Relaxed point defects in Pd16B3 (C2/c)

Each is one defect in a periodic cell, named by the atoms that it adds and removes. Nearby atoms may have rearranged, and its site needn't be the most stable one. Unless it was free, the lattice is the bulk crystal's, which may come from another functional.

One interstitial Br atom (B12BrPd64), relaxed in r2SCAN with the lattice free:
77
Lattice="-8.0915 -4.1425 -0.1017 -4.0754 4.0004 -8.2035 8.0066 -12.257 -0.0551" pbc="T T T"
Pd -7.099 0.894 -8.25
B -1.037 -3.313 -8.161
Pd -7.01 -3.074 -8.228
Pd -9.108 -1.174 -8.241
Pd -5.055 -1.05 -8.241
B -6.889 -5.115 -8.092
Pd -3.069 -3.063 -8.141
Pd -0.943 -1.075 -8.099
Pd -3.04 0.989 -8.1
Pd -4.814 -5.112 -7.996
B -5.294 -9.245 -6.644
Pd 0.656 -5.189 -6.607
Pd -1.156 -11.364 -6.29
Pd -3.238 -9.317 -6.349
Pd 0.897 -9.319 -6.287
Pd 4.912 -9.229 -6.269
Pd -1.157 -7.306 -6.291
Pd -5.126 -7.198 -6.251
Pd 2.832 -7.234 -6.35
Pd -9.087 -3.161 -6.287
Pd -7.116 -1.109 -6.213
B -5.056 -1.064 -6.169
Pd -2.992 -1.052 -6.154
Pd -5.081 0.991 -6.196
Pd -2.934 -5.17 -6.139
Pd -7.051 -5.148 -6.095
Pd -5.015 -3.123 -6.121
Pd -0.988 -3.06 -6.117
Pd 2.217 -5.182 -4.587
Pd -3.238 -11.297 -4.365
Pd -1.13 -9.385 -4.374
Pd -1.121 -13.378 -4.308
Pd 0.889 -11.349 -4.309
Pd 0.935 -7.42 -4.252
Pd 2.83 -9.32 -4.233
B 4.86 -9.196 -4.208
B -1.057 -7.314 -4.157
Pd -3.116 -7.238 -4.195
Pd -0.882 -5.138 -4.186
B -9.04 -3.219 -4.23
Pd -7.008 -3.126 -4.168
Pd -5.068 -5.145 -4.143
B -3.013 -5.091 -4.093
Pd -2.997 -3.052 -4.124
Pd 0.969 -2.94 -4.051
Pd -5.047 -1.084 -4.101
Pd -1.046 -1.098 -4.091
Pd -3.074 0.952 -4.149
Br -4.364 -9.388 -2.899
Pd -1.156 -11.448 -2.355
Pd 0.939 -13.433 -2.229
B 0.892 -11.382 -2.205
Pd 2.93 -11.303 -2.212
Pd 0.726 -9.32 -2.176
Pd -5.026 -3.127 -2.151
Pd 4.864 -9.215 -2.143
Pd 2.734 -7.431 -2.072
Pd -0.812 -6.938 -2.086
Pd -2.966 -5.124 -2.056
Pd -7.077 -5.042 -2.114
Pd -3.062 -1.059 -2.14
Pd -1.049 0.976 -2.071
Pd -5.028 -7.045 -2.002
Pd 1.033 -5.007 -1.971
Pd -1.062 -3.05 -2.048
B 0.975 -2.934 -1.965
Pd -2.237 -9.084 -1.896
Pd -1.157 -13.378 -0.413
Pd 0.834 -15.359 -0.163
Pd -2.98 -11.221 -0.194
Pd 4.886 -11.227 -0.195
Pd 2.755 -9.361 -0.18
Pd 2.889 -13.294 -0.124
B 5.012 -13.256 -0.138
Pd 0.854 -11.337 -0.114
B -5.143 -3.142 -0.099
Pd -0.96 -1.02 -0.04
